Relaxed surfaces of NbTi2AlC2 (P63/mmc)

Miller indices refer to the conventional cell with roughly a = 3.1 Å, c = 18.5 Å. A slab's termination, or an adsorbate's site, needn't be the most stable one. Unless it was free, the lattice is the bulk crystal's, which may come from another functional.

A (0001) slab (2 Al, 4 C, 2 Nb and 4 Ti atoms), relaxed in PBEsol with the first 5 atoms held:
12
Lattice="3.0903 0 0 -1.5452 2.6763 0 0 0 31.09" pbc="T T F"
Ti 1.545 0.892 12.191
Al 0 0 14.427
Ti 1.545 0.892 16.663
C 0 1.784 17.719
Nb 0 0 19.063
Ti 0 1.784 7.422
C 1.545 0.892 8.425
Nb 0 0 9.8
C 0 1.784 11.138
C 1.545 0.892 20.4
Ti 0 1.784 21.464
Al 0 0 23.656
